Relaxed structures from a DFT study of B on Si's site next to interstitial Ni in Si (Fd-3m)

They can include metastable forms and reference structures, such as a clean host or a free molecule. Learned potentials proposed many of the starting structures, and made any amorphous part.

A periodic cell (BNiSi255, charge -1), relaxed in DD-r2SCAN (8.5% exact exchange):
257
Lattice="-10.8755 10.8755 10.8755 10.8755 -10.8755 10.8755 10.8755 10.8755 -10.8755" pbc="T T T"
Si 10.861 10.823 -10.823
Ni 11.977 9.259 -9.259
Si 9.622 9.35 -9.35
Si 8.205 10.831 -8.165
B 10.818 8.099 -8.099
Si 9.651 6.933 -6.933
Si 12.068 9.35 -6.903
Si 14.941 6.797 -6.797
Si 6.812 9.519 -6.794
Si 9.516 12.223 -6.797
Si 6.797 14.951 -6.795
Si 10.863 5.485 -5.485
Si 8.203 8.144 -5.485
Si 13.55 8.165 -5.487
Si 10.883 10.831 -5.487
Si 5.447 5.442 -5.442
Si 16.308 5.441 -5.441
Si 5.442 10.872 -5.44
Si 8.159 13.589 -5.441
Si 5.436 16.312 -5.435
Si 4.084 4.084 -4.083
Si 9.524 4.107 -4.107
Si 14.953 4.078 -4.078
Si 6.825 6.806 -4.107
Si 12.237 6.794 -4.093
Si 4.081 9.518 -4.078
Si 9.513 9.519 -4.093
Si 6.796 12.235 -4.078
Si 4.074 14.958 -4.072
Si 5.441 2.723 -2.723
Si 10.872 2.735 -2.734
Si 16.313 2.719 -2.718
Si 2.72 5.438 -2.721
Si 8.16 5.442 -2.728
Si 13.59 5.44 -2.723
Si 5.453 8.154 -2.734
Si 10.876 8.158 -2.734
Si 2.72 10.878 -2.717
Si 8.158 10.872 -2.723
Si 5.437 13.595 -2.718
Si 2.713 16.315 -2.709
Si 4.083 1.365 -1.364
Si 9.517 1.368 -1.368
Si 14.959 1.356 -1.356
Si 1.361 4.076 -1.36
Si 6.802 4.084 -1.365
Si 12.236 4.079 -1.362
Si 17.676 4.072 -1.356
Si 4.087 6.798 -1.368
Si 9.52 6.801 -1.367
Si 14.952 6.794 -1.362
Si 1.359 9.518 -1.359
Si 6.797 9.518 -1.362
Si 12.232 9.513 -1.366
Si 4.074 12.241 -1.356
Si 9.513 12.234 -1.362
Si 6.79 14.958 -1.356
Si 20.395 1.326 -1.326
Si 1.349 14.982 -1.33
Si 4.044 17.677 -1.326
Si 5.437 0.003 -0.003
Si 10.874 0.004 -0.004
Si 16.322 -0.003 0.004
Si 2.721 2.718 -0.003
Si 8.156 2.721 -0.001
Si 13.596 2.718 -0.001
Si 19.033 2.709 0.006
Si 0 5.435 0.001
Si 5.44 5.438 -0.001
Si 10.875 5.44 -0.003
Si 2.723 8.156 -0.004
Si 8.158 8.157 -0.003
Si 0 10.878 0.001
Si 5.436 10.878 -0.001
Si 2.715 13.604 0.004
Si 5.427 16.315 0.006
Si 0.008 16.363 0.044
Si 2.666 19.019 0.052
Si 4.069 -1.352 1.352
Si 9.515 -1.358 1.358
Si 14.96 -1.362 1.362
Si 17.7 1.33 1.369
Si 1.366 1.351 1.352
Si 6.795 1.36 1.357
Si 12.236 1.359 1.36
Si -1.356 4.071 1.362
Si 4.079 4.076 1.357
Si 9.516 4.08 1.358
Si 14.962 4.069 1.362
Si 1.36 6.796 1.358
Si 6.798 6.798 1.358
Si 12.237 6.795 1.359
Si 4.077 9.518 1.36
Si 9.514 9.518 1.359
Si 1.356 12.241 1.362
Si 6.787 12.244 1.362
Si 4.048 14.982 1.37
Si 1.193 17.779 1.526
Si 5.422 -2.717 2.717
Si 10.875 -2.72 2.72
Si 16.328 -2.718 2.718
Si 2.666 -0.052 2.733
Si 8.153 0 2.719
Si 13.597 -0.001 2.719
Si 0.001 2.704 2.717
Si 5.416 2.698 2.721
Si 10.875 2.719 2.719
Si 16.328 2.702 2.718
Si -2.718 5.434 2.719
Si 2.718 5.435 2.719
Si 8.15 5.432 2.72
Si 13.599 5.433 2.719
Si -0.001 8.156 2.72
Si 5.438 8.157 2.719
Si 10.874 8.156 2.719
Si -2.718 10.879 2.719
Si 2.718 10.878 2.719
Si 8.151 10.88 2.719
Si 0.001 13.61 2.718
Si 5.42 13.61 2.718
Si -2.672 16.36 2.731
Si 2.674 16.363 2.711
Si 9.514 -4.081 4.082
Si 14.961 -4.074 4.074
Si 6.789 -1.362 4.075
Si 12.235 -1.357 4.08
Si 4.044 1.326 4.074
Si 9.514 1.359 4.079
Si 14.956 1.358 4.081
Si 1.356 4.071 4.075
Si 6.785 4.066 4.077
Si 12.234 4.079 4.081
Si -1.363 6.796 4.082
Si 4.078 6.795 4.078
Si 9.512 6.794 4.08
Si -4.077 9.518 4.078
Si 1.361 9.517 4.08
Si 6.797 9.516 4.081
Si -1.356 12.243 4.074
Si 4.077 12.238 4.081
Si -4.05 14.982 4.07
Si 1.362 14.969 4.081
Si 6.793 14.954 4.08
Si 10.874 -5.444 5.444
Si 8.152 -2.719 5.437
Si 13.597 -2.718 5.436
Si 5.427 -0.005 5.436
Si 10.875 0.005 5.443
Si 2.713 2.709 5.436
Si 8.154 2.718 5.439
Si 13.595 2.72 5.441
Si 0 5.434 5.437
Si 5.436 5.436 5.439
Si 10.875 5.439 5.442
Si -2.726 8.156 5.444
Si 2.723 8.157 5.443
Si 8.157 8.157 5.442
Si -5.436 10.877 5.438
Si 0 10.879 5.436
Si 5.438 10.876 5.441
Si -2.715 13.604 5.434
Si 2.715 13.599 5.436
Si 8.155 13.593 5.44
Si 9.517 -6.809 6.809
Si 6.793 -4.08 6.797
Si 12.236 -4.077 6.796
Si 4.048 -1.369 6.769
Si 9.513 -1.359 6.797
Si 1.349 1.33 6.769
Si 6.79 1.356 6.794
Si 12.232 1.369 6.807
Si -1.362 4.075 6.797
Si 4.074 4.072 6.794
Si 9.514 4.079 6.801
Si -4.091 6.798 6.809
Si 1.359 6.795 6.797
Si 6.797 6.795 6.801
Si 12.232 6.801 6.805
Si -6.797 9.518 6.8
Si -1.359 9.518 6.796
Si 4.087 9.514 6.807
Si 9.519 9.514 6.805
Si -4.074 12.241 6.792
Si 1.361 12.238 6.797
Si 6.8 12.232 6.804
Si 5.42 -2.718 8.141
Si 2.715 -0.003 8.147
Si 0.001 2.702 8.141
Si 10.873 -8.177 8.178
Si 8.155 -5.44 8.158
Si 10.875 -2.719 8.156
Si 8.153 0.001 8.156
Si 5.437 2.719 8.156
Si 10.876 2.734 8.174
Si -2.722 5.436 8.158
Si 2.719 5.435 8.156
Si 8.159 5.441 8.162
Si -5.459 8.155 8.178
Si 0 8.157 8.156
Si 5.453 8.158 8.174
Si 10.877 8.159 8.172
Si -8.154 10.879 8.157
Si -2.72 10.877 8.154
Si 2.72 10.877 8.158
Si 8.158 10.87 8.167
Si 9.516 -4.08 9.517
Si 6.787 -1.361 9.507
Si 4.074 1.356 9.51
Si 9.513 1.362 9.517
Si 1.357 4.069 9.507
Si 6.796 4.078 9.516
Si -1.362 6.797 9.517
Si 4.08 6.794 9.517
Si 9.516 6.797 9.528
Si -9.509 9.523 9.525
Si -4.081 9.518 9.516
Si 1.36 9.516 9.517
Si 6.825 9.506 9.546
Si 5.438 -5.44 10.875
Si 2.718 -2.719 10.873
Si 8.151 -2.718 10.871
Si 0 -0.001 10.873
Si 5.436 0.001 10.874
Si -2.722 2.72 10.875
Si 2.72 2.718 10.874
Si 8.158 2.723 10.879
Si 0 5.433 10.871
Si 5.442 5.44 10.879
Si -2.723 8.157 10.876
Si 2.721 8.157 10.876
Si 8.205 8.165 10.92
Si 6.797 -4.08 12.235
Si 4.077 -1.359 12.234
Si 9.514 -1.359 12.233
Si 1.359 1.359 12.234
Si 6.797 1.362 12.233
Si -1.362 4.079 12.235
Si 4.081 4.079 12.233
Si 9.513 4.093 12.232
Si -4.086 6.801 12.238
Si 1.359 6.795 12.233
Si 6.812 6.794 12.232
Si 5.438 -2.719 13.595
Si 2.723 0.004 13.596
Si -0.001 2.719 13.594
Si 5.453 2.735 13.597
Si -2.723 5.439 13.594
Si 2.722 5.44 13.594
Si 4.078 -4.078 14.956
Si 1.36 -1.358 14.955
Si -1.36 1.359 14.956
Si 4.087 1.368 14.953
Si 1.361 4.08 14.953
Si 2.718 -2.719 16.317
Si 0 0 16.317
Si 2.72 2.721 16.314
Si 1.361 1.36 17.675

A periodic cell (BNiSi255, charge -1), relaxed in r2SCAN:
257
Lattice="-10.8885 10.8885 10.8885 10.8885 -10.8885 10.8885 10.8885 10.8885 -10.8885" pbc="T T T"
Si 10.874 10.837 -10.836
Si 9.632 9.362 -9.361
Ni 11.994 9.272 -9.272
Si 8.215 10.845 -8.174
B 10.831 8.109 -8.109
Si 9.664 6.942 -6.942
Si 12.083 9.362 -6.91
Si 14.96 6.805 -6.805
Si 6.82 9.53 -6.802
Si 9.527 12.238 -6.805
Si 6.805 14.968 -6.803
Si 10.876 5.492 -5.492
Si 8.213 8.154 -5.491
Si 13.566 8.174 -5.493
Si 10.896 10.845 -5.493
Si 5.453 5.449 -5.448
Si 16.327 5.447 -5.447
Si 5.448 10.885 -5.446
Si 8.169 13.606 -5.447
Si 5.443 16.331 -5.442
Si 4.089 4.088 -4.088
Si 9.536 4.112 -4.112
Si 14.971 4.083 -4.083
Si 6.834 6.814 -4.112
Si 12.252 6.803 -4.098
Si 4.085 9.529 -4.083
Si 9.524 9.53 -4.098
Si 6.804 12.249 -4.083
Si 4.079 14.975 -4.077
Si 5.448 2.726 -2.726
Si 10.885 2.738 -2.738
Si 16.333 2.722 -2.722
Si 2.723 5.444 -2.724
Si 8.17 5.449 -2.732
Si 13.607 5.447 -2.726
Si 5.46 8.164 -2.738
Si 10.889 8.168 -2.737
Si 2.723 10.89 -2.72
Si 8.168 10.885 -2.726
Si 5.443 13.611 -2.722
Si 2.716 16.334 -2.712
Si 4.088 1.366 -1.366
Si 9.528 1.37 -1.37
Si 14.977 1.357 -1.357
Si 1.363 4.081 -1.361
Si 6.81 4.088 -1.367
Si 12.251 4.083 -1.364
Si 17.697 4.077 -1.358
Si 4.092 6.806 -1.37
Si 9.531 6.809 -1.369
Si 14.97 6.802 -1.363
Si 1.36 9.529 -1.36
Si 6.805 9.529 -1.364
Si 12.246 9.525 -1.367
Si 9.524 12.249 -1.363
Si 4.079 12.256 -1.357
Si 6.799 14.975 -1.358
Si 20.419 1.328 -1.327
Si 1.351 15 -1.331
Si 4.049 17.698 -1.327
Si 5.443 0.003 -0.003
Si 10.887 0.004 -0.004
Si 16.342 -0.003 0.004
Si 2.725 2.721 -0.003
Si 8.166 2.725 -0.002
Si 13.612 2.721 -0.001
Si 19.056 2.712 0.006
Si 0 5.441 0.001
Si 5.446 5.444 -0.001
Si 10.888 5.446 -0.003
Si 2.726 8.165 -0.004
Si 8.168 8.167 -0.003
Si 0 10.891 0.001
Si 5.442 10.89 -0.001
Si 2.718 13.62 0.004
Si 5.434 16.334 0.006
Si 0.007 16.382 0.044
Si 2.67 19.041 0.052
Si 4.073 -1.354 1.354
Si 9.526 -1.36 1.36
Si 14.977 -1.364 1.364
Si 17.721 1.332 1.371
Si 1.367 1.351 1.355
Si 6.802 1.362 1.359
Si 12.25 1.361 1.361
Si -1.358 4.076 1.364
Si 4.083 4.081 1.359
Si 9.528 4.085 1.36
Si 14.98 4.073 1.363
Si 1.362 6.804 1.36
Si 6.806 6.806 1.36
Si 12.251 6.803 1.361
Si 4.082 9.529 1.361
Si 9.525 9.53 1.361
Si 1.358 12.256 1.364
Si 6.795 12.259 1.363
Si 4.053 15 1.371
Si 1.195 17.799 1.527
Si 5.429 -2.72 2.72
Si 10.888 -2.723 2.723
Si 16.347 -2.721 2.721
Si 2.67 -0.052 2.736
Si 8.162 0 2.722
Si 13.613 -0.001 2.722
Si 0.001 2.707 2.721
Si 5.423 2.702 2.724
Si 10.888 2.723 2.722
Si 16.347 2.705 2.721
Si -2.721 5.441 2.722
Si 2.721 5.441 2.722
Si 8.16 5.438 2.723
Si 13.615 5.44 2.722
Si -0.001 8.166 2.723
Si 5.444 8.166 2.722
Si 10.887 8.166 2.723
Si -2.721 10.892 2.722
Si 2.721 10.891 2.722
Si 8.161 10.893 2.722
Si 0.001 13.626 2.721
Si 5.427 13.626 2.721
Si -2.675 16.38 2.734
Si 2.678 16.382 2.714
Si 9.526 -4.086 4.086
Si 14.979 -4.079 4.079
Si 6.797 -1.363 4.08
Si 12.25 -1.359 4.085
Si 4.049 1.328 4.079
Si 9.525 1.361 4.083
Si 14.974 1.36 4.086
Si 1.358 4.076 4.08
Si 6.793 4.071 4.082
Si 12.249 4.084 4.085
Si -1.365 6.804 4.086
Si 4.082 6.804 4.083
Si 9.524 6.802 4.085
Si -4.082 9.529 4.083
Si 1.363 9.528 4.085
Si 6.805 9.527 4.086
Si -1.357 12.257 4.079
Si 4.082 12.252 4.086
Si -4.055 15.001 4.075
Si 1.363 14.987 4.086
Si 6.801 14.972 4.085
Si 8.162 -2.722 5.443
Si 13.613 -2.722 5.443
Si 5.434 -0.005 5.443
Si 10.888 0.005 5.449
Si 2.716 2.712 5.443
Si 8.164 2.721 5.446
Si 13.611 2.723 5.447
Si 0 5.441 5.443
Si 5.443 5.442 5.446
Si 10.888 5.446 5.448
Si 2.726 8.167 5.449
Si 8.167 8.167 5.448
Si -5.442 10.89 5.445
Si 0 10.892 5.443
Si 5.445 10.889 5.447
Si -2.718 13.62 5.44
Si 2.718 13.615 5.442
Si 8.164 13.609 5.447
Si 10.887 -5.45 5.451
Si -2.729 8.165 5.451
Si 9.528 -6.817 6.817
Si 6.801 -4.085 6.805
Si 12.251 -4.082 6.804
Si 4.053 -1.371 6.777
Si 9.525 -1.361 6.805
Si 1.351 1.332 6.777
Si 6.799 1.358 6.802
Si 12.247 1.37 6.815
Si -1.363 4.08 6.805
Si 4.079 4.077 6.802
Si 9.525 4.084 6.809
Si -4.096 6.806 6.817
Si 1.361 6.803 6.805
Si 6.805 6.804 6.809
Si 12.247 6.809 6.813
Si -6.805 9.53 6.808
Si -1.361 9.529 6.804
Si 4.092 9.526 6.815
Si 9.531 9.525 6.813
Si 6.808 12.246 6.812
Si -4.078 12.256 6.8
Si 1.362 12.252 6.805
Si 10.886 -8.187 8.187
Si 8.164 -5.446 8.168
Si 5.427 -2.721 8.151
Si 10.888 -2.722 8.166
Si 2.718 -0.003 8.157
Si 8.163 0.001 8.165
Si 0.001 2.705 8.151
Si 5.443 2.722 8.166
Si 10.889 2.737 8.183
Si -2.725 5.443 8.168
Si 2.723 5.442 8.165
Si 8.169 5.447 8.171
Si -5.465 8.164 8.187
Si -0.001 8.166 8.166
Si 5.459 8.168 8.183
Si 10.89 8.168 8.182
Si -8.164 10.891 8.168
Si -2.723 10.89 8.164
Si 2.724 10.89 8.168
Si 8.168 10.883 8.177
Si 9.527 -4.085 9.528
Si 6.795 -1.363 9.518
Si 4.079 1.357 9.521
Si 9.524 1.364 9.529
Si 1.359 4.073 9.519
Si 6.804 4.083 9.528
Si -1.363 6.805 9.528
Si 4.085 6.803 9.529
Si 9.527 6.805 9.539
Si -9.521 9.534 9.537
Si -4.086 9.53 9.527
Si 1.362 9.527 9.528
Si 6.833 9.518 9.557
Si 5.445 -5.447 10.888
Si 2.721 -2.722 10.886
Si 8.161 -2.722 10.884
Si 0 -0.001 10.886
Si 5.442 0.001 10.887
Si -2.725 2.723 10.888
Si 2.723 2.721 10.887
Si 8.168 2.727 10.892
Si 0 5.44 10.884
Si 5.448 5.447 10.892
Si -2.726 8.167 10.889
Si 2.724 8.167 10.89
Si 8.215 8.174 10.932
Si 6.805 -4.085 12.25
Si 4.082 -1.361 12.248
Si 9.525 -1.36 12.248
Si 1.361 1.361 12.248
Si 6.805 1.364 12.248
Si -1.364 4.084 12.25
Si 4.086 4.083 12.248
Si 9.524 4.098 12.247
Si 1.361 6.804 12.248
Si 6.82 6.803 12.247
Si -4.091 6.809 12.252
Si 5.444 -2.722 13.611
Si 2.726 0.004 13.612
Si -0.001 2.723 13.611
Si 5.46 2.738 13.613
Si -2.726 5.446 13.611
Si 2.725 5.446 13.61
Si 4.082 -4.083 14.974
Si 1.362 -1.359 14.973
Si -1.361 1.361 14.974
Si 4.092 1.37 14.971
Si 1.362 4.085 14.971
Si 2.721 -2.722 16.336
Si 0 0 16.336
Si 2.723 2.725 16.333
Si 1.363 1.362 17.696

A periodic cell (BNiSi255, net moment 1 μB), relaxed in HSEsol:
257
Lattice="-10.831 10.831 10.831 10.831 -10.831 10.831 10.831 10.831 -10.831" pbc="T T T"
Si 9.593 9.338 -9.338
Ni 12.122 9.278 -9.277
B 10.843 8.103 -8.103
Si 8.177 10.79 -8.119
Si 9.634 6.928 -6.928
Si 14.878 6.759 -6.759
Si 12.034 9.332 -6.834
Si 6.785 9.476 -6.765
Si 9.475 12.183 -6.759
Si 10.824 5.474 -5.474
Si 8.182 8.113 -5.471
Si 5.426 5.421 -5.42
Si 16.242 5.411 -5.411
Si 13.503 8.123 -5.445
Si 5.421 10.828 -5.418
Si 10.827 10.8 -5.443
Si 4.066 4.068 -4.068
Si 9.485 4.099 -4.099
Si 14.889 4.058 -4.057
Si 6.806 6.777 -4.097
Si 12.184 6.764 -4.067
Si 4.066 9.477 -4.064
Si 9.47 9.478 -4.066
Si 6.768 12.184 -4.059
Si 5.417 2.713 -2.713
Si 10.828 2.729 -2.729
Si 16.246 2.705 -2.705
Si 2.711 5.417 -2.71
Si 8.128 5.419 -2.718
Si 13.535 5.414 -2.707
Si 5.438 8.122 -2.73
Si 10.83 8.124 -2.716
Si 2.709 10.831 -2.709
Si 8.122 10.83 -2.706
Si 5.413 13.537 -2.706
Si 4.054 1.363 -1.363
Si 9.476 1.367 -1.367
Si 1.354 4.065 -1.353
Si 6.772 4.066 -1.361
Si 12.185 4.059 -1.354
Si 17.601 4.058 -1.352
Si 4.075 6.773 -1.368
Si 9.479 6.771 -1.358
Si 14.89 6.766 -1.354
Si 6.768 9.477 -1.354
Si 12.182 9.473 -1.355
Si 4.058 12.186 -1.352
Si 9.477 12.183 -1.354
Si 6.77 14.889 -1.354
Si 4.065 17.573 -1.356
Si 1.352 20.302 -1.352
Si 14.899 1.349 -1.348
Si 20.301 1.349 -1.349
Si 1.349 14.911 -1.328
Si 5.376 -0.002 0.002
Si 10.828 0.008 -0.008
Si 16.257 -0.005 0.006
Si 21.625 -0.027 0.027
Si 2.704 2.707 -0.002
Si 8.113 2.702 -0.003
Si 13.541 2.704 0
Si 18.954 2.705 0.006
Si -0.001 5.418 0.001
Si 5.416 5.415 -0.004
Si 10.826 5.411 -0.002
Si 2.714 8.123 -0.009
Si 8.123 8.122 -0.002
Si 13.536 8.12 0
Si 0.001 10.831 0.002
Si 5.412 10.831 0
Si 2.704 13.54 0.004
Si 5.417 16.236 0.008
Si -0.004 16.275 0.031
Si 2.667 18.878 -0.001
Si 9.475 -1.35 1.35
Si 4.008 -1.363 1.363
Si 14.898 -1.357 1.358
Si 6.753 1.343 1.352
Si 17.635 1.32 1.361
Si 1.353 1.352 1.36
Si 12.185 1.352 1.354
Si 14.905 4.048 1.355
Si -1.352 4.062 1.356
Si 4.058 4.063 1.352
Si 9.47 4.056 1.353
Si 1.357 6.772 1.35
Si 6.768 6.769 1.353
Si 12.185 6.762 1.354
Si 4.059 9.478 1.355
Si 9.475 9.478 1.354
Si 1.351 12.187 1.358
Si 6.759 12.192 1.355
Si 4.035 14.912 1.36
Si 1.203 17.666 1.499
Si 5.384 -2.713 2.713
Si 10.829 -2.706 2.706
Si 16.261 -2.707 2.707
Si 8.116 -0.003 2.706
Si 13.54 -0.002 2.707
Si -0.007 2.704 2.714
Si 5.406 2.702 2.706
Si 10.828 2.705 2.707
Si 16.267 2.687 2.706
Si -2.708 5.416 2.71
Si 2.706 5.417 2.708
Si 8.119 5.412 2.708
Si 13.544 5.406 2.706
Si 0.002 8.124 2.709
Si 5.414 8.123 2.708
Si 10.833 8.123 2.707
Si -2.708 10.833 2.709
Si 2.705 10.831 2.711
Si 8.118 10.835 2.707
Si -0.001 13.547 2.707
Si 5.4 13.551 2.708
Si -2.648 16.302 2.718
Si 2.672 16.277 2.708
Si 2.667 0.001 2.785
Si 9.475 -4.062 4.062
Si 14.9 -4.058 4.058
Si 6.757 -1.358 4.055
Si 12.184 -1.352 4.063
Si 14.897 1.35 4.061
Si 4.066 1.356 4.09
Si 9.472 1.352 4.06
Si -4.061 4.059 4.063
Si 1.353 4.061 4.06
Si 6.763 4.057 4.064
Si 12.184 4.059 4.061
Si -1.354 6.77 4.063
Si 4.06 6.77 4.063
Si 9.476 6.768 4.061
Si 14.891 6.768 4.061
Si -4.063 9.478 4.062
Si 1.354 9.478 4.07
Si 6.769 9.477 4.062
Si -1.352 12.19 4.061
Si 4.059 12.186 4.065
Si -4.025 14.928 4.054
Si 1.353 14.899 4.067
Si 6.765 14.892 4.064
Si 10.83 -5.418 5.418
Si 8.115 -2.71 5.412
Si 13.542 -2.708 5.413
Si 5.417 -0.008 5.426
Si 10.829 0.003 5.418
Si -2.71 2.709 5.42
Si 2.699 2.711 5.425
Si 8.122 2.706 5.417
Si 13.539 2.704 5.413
Si 0 5.415 5.417
Si 5.413 5.416 5.417
Si 10.831 5.415 5.416
Si 16.244 5.414 5.416
Si -2.712 8.123 5.419
Si 2.713 8.125 5.425
Si 8.123 8.122 5.416
Si -5.415 10.835 5.416
Si -0.005 10.833 5.42
Si 5.416 10.831 5.418
Si -2.703 13.549 5.412
Si 2.704 13.539 5.417
Si 8.122 13.537 5.417
Si 9.476 -6.774 6.774
Si 6.765 -4.063 6.77
Si 12.186 -4.061 6.768
Si 4.035 -1.36 6.751
Si 9.472 -1.354 6.766
Si 1.349 1.328 6.751
Si 6.77 1.354 6.774
Si 12.183 1.36 6.776
Si -1.353 4.06 6.771
Si 4.06 4.063 6.774
Si 9.478 4.06 6.771
Si 14.891 4.058 6.768
Si -4.068 6.767 6.774
Si 1.353 6.77 6.772
Si 6.77 6.769 6.772
Si 12.184 6.772 6.77
Si -1.361 9.479 6.775
Si 4.074 9.476 6.784
Si 9.479 9.475 6.769
Si -4.059 12.192 6.766
Si 1.354 12.185 6.772
Si 6.77 12.183 6.773
Si 10.836 -8.13 8.13
Si 8.122 -5.417 8.125
Si 5.4 -2.708 8.112
Si 10.829 -2.707 8.12
Si 2.704 -0.003 8.122
Si 8.123 -0.001 8.126
Si 0.001 2.694 8.112
Si 5.413 2.707 8.125
Si 10.832 2.719 8.137
Si -2.709 5.415 8.126
Si 2.708 5.418 8.127
Si 8.121 5.411 8.123
Si 13.53 5.406 8.121
Si -5.425 8.126 8.129
Si -0.003 8.125 8.126
Si 5.436 8.125 8.144
Si 10.824 8.117 8.127
Si -2.718 10.835 8.129
Si 2.71 10.831 8.127
Si 8.123 10.825 8.126
Si 9.475 -4.06 9.477
Si 6.759 -1.355 9.47
Si 12.184 -1.353 9.475
Si 4.058 1.352 9.476
Si 9.477 1.354 9.48
Si 1.352 4.055 9.472
Si 6.768 4.059 9.479
Si -1.359 6.771 9.48
Si 4.066 6.771 9.481
Si 9.475 6.76 9.479
Si -4.078 9.48 9.488
Si 1.354 9.477 9.479
Si 6.804 9.471 9.511
Si 5.416 -5.418 10.832
Si 8.118 -2.706 10.828
Si 0.001 -0.001 10.831
Si 5.412 0 10.831
Si -2.708 2.706 10.832
Si 2.709 2.709 10.832
Si 8.122 2.706 10.833
Si -0.002 5.413 10.828
Si 5.421 5.419 10.834
Si -2.715 8.125 10.834
Si 2.709 8.124 10.834
Si 8.177 8.119 10.872
Si 6.769 -4.062 12.185
Si 4.059 -1.355 12.184
Si 9.475 -1.354 12.184
Si 1.353 1.356 12.185
Si 6.768 1.354 12.185
Si -1.359 4.065 12.186
Si 4.066 4.064 12.185
Si 9.47 4.066 12.184
Si -4.074 6.777 12.189
Si 1.353 6.768 12.184
Si 6.785 6.766 12.186
Si 5.414 -2.707 13.539
Si 2.714 0.009 13.539
Si -0.002 2.711 13.539
Si 5.438 2.73 13.54
Si -2.715 5.42 13.541
Si 2.711 5.418 13.539
Si 1.357 -1.35 14.89
Si -1.356 1.355 14.892
Si 4.075 1.368 14.889
Si 1.355 4.063 14.892
Si 2.706 -2.707 16.245
Si -0.001 0 16.244
Si 2.711 2.711 16.245
Si 4.058 -1.352 17.6
Si 1.354 1.354 17.597
Si 2.704 0.002 18.955
